Relaxed surfaces of YMgPTe (Pnma)

Miller indices refer to the conventional cell with roughly a = 13.3 Å, b = 4.0 Å, c = 7.0 Å. A slab's termination, or an adsorbate's site, needn't be the most stable one. Unless it was free, the lattice is the bulk crystal's, which may come from another functional.

A (101) slab (8 Mg, 8 P, 8 Te and 8 Y atoms), relaxed in r2SCAN+rVV10:
32
Lattice="4.0874 0 0 0 15.3754 0 0 0 27.9946" pbc="T T F"
Mg 1.022 11.303 8.199
Te 1.022 13.986 8.627
P 3.066 10.275 9.176
Mg 3.066 0.74 9.392
P 1.022 2.374 9.464
Te 1.022 6.445 9.574
Y 3.066 4.242 9.777
Y 3.066 12.636 10.745
Y 1.022 9.227 10.807
Y 1.022 2.229 12.248
Te 3.066 15.286 12.18
P 1.022 11.719 12.393
P 3.066 4.065 12.543
Mg 1.022 5.793 12.671
Te 3.066 8.098 12.767
Mg 3.066 11.086 13.992
Mg 1.022 13.979 14.002
Te 1.022 1.591 15.228
Mg 3.066 3.896 15.323
P 1.022 5.624 15.451
P 3.066 13.345 15.601
Y 3.066 7.46 15.747
Te 1.022 9.779 15.815
Y 3.066 0.463 17.188
Y 1.022 12.429 17.249
Y 1.022 5.448 18.217
Te 3.066 3.244 18.42
P 3.066 7.316 18.53
Mg 1.022 8.949 18.603
P 1.022 14.789 18.819
Te 3.066 11.079 19.367
Mg 3.066 13.761 19.795

A (001) slab (8 Mg, 8 P, 8 Te and 8 Y atoms), relaxed in r2SCAN+rVV10:
32
Lattice="4.0874 0 0 0 13.6655 0 0 0 30.3768" pbc="T T F"
Te 3.066 10.026 7.591
Y 1.022 11.965 8.872
Mg 1.022 8.441 9.071
P 3.066 13.496 9.932
P 3.066 6.907 9.988
Y 1.022 5.421 11.039
Mg 1.022 1.034 11.055
Te 1.022 10.305 11.357
Te 3.066 3.214 11.778
Mg 3.066 12.288 12.264
Y 3.066 8.299 12.393
P 1.022 6.757 13.472
P 1.022 13.559 13.467
Y 3.066 1.487 14.431
Mg 3.066 5.475 14.599
Te 3.066 10.149 14.858
Te 1.022 3.516 15.519
Mg 1.022 8.191 15.778
Y 1.022 12.178 15.946
P 3.066 0.107 16.909
P 3.066 6.909 16.904
Y 1.022 5.367 17.984
Mg 1.022 1.377 18.113
Te 1.022 10.452 18.599
Te 3.066 3.36 19.02
Y 3.066 8.244 19.338
Mg 3.066 12.632 19.322
P 1.022 0.169 20.445
P 1.022 6.759 20.388
Mg 3.066 5.225 21.306
Y 3.066 1.701 21.505
Te 1.022 3.639 22.786

A (100) slab (4 Mg, 4 P, 4 Te and 4 Y atoms), relaxed in r2SCAN+rVV10 with the first 6 atoms held:
16
Lattice="4.0874 0 0 0 7.0469 0 0 0 29.1051" pbc="T T F"
Mg 3.066 4.133 12.503
Y 1.022 0.624 12.621
Te 1.022 3.032 14.483
Te 3.066 6.555 14.622
Y 3.066 4.147 16.484
Mg 1.022 0.61 16.603
Te 1.022 1.156 7.769
Y 3.066 6.817 9.482
Mg 1.022 2.882 9.964
P 1.022 5.324 10.965
P 3.066 1.863 11.263
P 1.022 5.387 17.842
P 3.066 1.801 18.14
Mg 3.066 6.406 19.141
Y 1.022 3.293 19.623
Te 3.066 4.679 21.337

A (102) slab (16 Mg, 16 P, 16 Te and 16 Y atoms), relaxed in r2SCAN+rVV10 with the first 38 atoms held:
64
Lattice="4.0874 0 0 0 28.2248 0 0 0 31.8603" pbc="T T F"
Te 1.022 5.258 12.124
Te 3.066 19.235 12.159
P 3.066 8.83 12.486
P 1.022 22.913 12.551
Te 1.022 12.509 12.878
Te 3.066 26.486 12.913
Y 1.022 0.478 13.493
Mg 3.066 14.701 13.45
Y 1.022 7.662 13.991
Mg 3.066 21.892 13.975
P 3.066 2.228 14.245
P 1.022 16.283 14.203
Y 3.066 10.849 14.458
Mg 1.022 24.843 14.474
Mg 1.022 3.81 14.998
Y 3.066 18.033 14.955
Te 1.022 20.25 15.536
Te 3.066 6.002 15.571
P 3.066 23.823 15.898
P 1.022 9.68 15.962
Te 3.066 13.253 16.325
Te 1.022 27.501 16.29
Mg 3.066 1.468 16.862
Y 1.022 15.47 16.905
Mg 3.066 8.66 17.387
Y 1.022 22.654 17.403
P 1.022 3.05 17.615
P 3.066 17.22 17.657
Mg 1.022 11.611 17.886
Y 3.066 25.841 17.87
Y 3.066 4.801 18.367
Mg 1.022 18.802 18.41
Te 1.022 7.017 18.948
Te 3.066 20.994 18.982
P 3.066 10.59 19.31
P 1.022 24.673 19.374
Te 3.066 0.02 19.736
Te 1.022 14.268 19.702
Mg 1.022 23.254 8.349
P 3.066 22.026 9.134
Te 1.022 25.821 9.236
Te 3.066 11.381 9.378
Y 1.022 13.533 10.121
Mg 3.066 28.004 10.43
Y 1.022 20.931 10.734
P 1.022 1.304 10.832
P 3.066 15.349 10.833
Y 3.066 24.19 11.048
Mg 1.022 10.042 11.27
Y 3.066 3.128 11.649
Mg 1.022 16.671 11.648
Y 1.022 2.15 20.211
Mg 3.066 16.832 20.212
Mg 3.066 23.461 20.59
Y 1.022 9.313 20.812
P 3.066 3.974 21.028
P 1.022 18.154 21.027
Y 3.066 12.572 21.127
Mg 1.022 5.499 21.431
Y 3.066 19.97 21.739
Te 1.022 22.122 22.482
Te 3.066 7.682 22.624
P 1.022 11.477 22.727
Mg 3.066 10.249 23.512
